Relaxed point defects in Zr4MoC5 (R-3m)

Each is one defect in a periodic cell, named by the atoms that it adds and removes. Nearby atoms may have rearranged, and its site needn't be the most stable one. Unless it was free, the lattice is the bulk crystal's, which may come from another functional.

One interstitial F atom (C35FMo7Zr28), relaxed in PBEsol with the lattice free:
71
Lattice="8.1958 2.8266 0.0183 1.6322 8.4999 0.0321 -16.3667 -18.8297 13.2067" pbc="T T T"
Mo 3.684 5.572 0.024
Mo 5.138 2.903 0.097
Mo 6.716 5.633 0.051
Mo 4.639 8.5 0.054
C 1.564 4.907 0.228
C 4.901 1.004 1.249
C -0.11 3.811 1.212
C 3.444 3.792 1.21
C 4.935 6.624 1.246
C 1.609 0.951 1.279
C 6.602 3.81 1.287
F 1.641 7.015 1.496
Zr 1.64 4.717 2.548
Zr 4.911 -0.88 2.629
Zr 0.012 1.945 2.615
Zr 3.289 1.961 2.594
Zr -1.691 -0.841 2.723
Zr 1.709 -0.844 2.723
Zr 4.945 4.791 2.67
C -1.608 -2.774 3.899
C 1.635 -2.781 3.903
C 1.65 2.931 3.919
C -3.272 0.064 3.95
C 0.01 0.054 3.965
C 3.283 0.056 3.959
C -1.627 2.902 3.964
Zr -4.897 -4.66 5.324
Zr -1.625 -4.662 5.296
Zr 1.647 -4.664 5.306
Zr -3.279 -1.828 5.337
Zr 0.01 -1.835 5.308
Zr -1.631 1.014 5.345
Zr 1.653 1.015 5.343
C -4.914 -6.553 6.637
C -1.623 -6.554 6.639
C -3.264 -3.717 6.646
C -6.546 -3.718 6.651
C 0.009 -3.721 6.655
C -4.909 -0.889 6.656
C -1.631 -0.89 6.676
Zr -9.817 -11.278 7.965
Zr -4.906 -8.452 7.985
Zr -8.187 -8.448 7.986
Zr -6.553 -5.616 7.973
Zr -3.268 -5.616 7.987
Zr -4.912 -2.772 8.022
Zr -1.631 -2.781 7.995
C -8.185 -10.328 9.356
C -4.914 -10.349 9.369
C -9.821 -7.508 9.363
C -6.541 -7.53 9.358
C -3.268 -7.512 9.357
C -8.186 -4.664 9.363
C -4.901 -4.661 9.377
Zr -13.078 -15.092 10.633
Zr -8.191 -12.256 10.643
Zr -11.443 -12.238 10.643
Zr -4.923 -6.573 10.642
Zr -9.869 -9.393 10.658
Zr -6.542 -9.373 10.74
Zr -8.187 -6.57 10.672
C -11.383 -14.131 12.021
C -8.143 -14.107 11.956
C -13.142 -11.283 12.117
C -9.886 -11.263 12.055
C -6.528 -11.344 12.114
C -11.5 -8.483 12.068
C -8.144 -8.464 12.147
Mo -14.697 -16.18 13.192
Mo -8.15 -15.691 13.193
Mo -8.64 -10.301 13.214
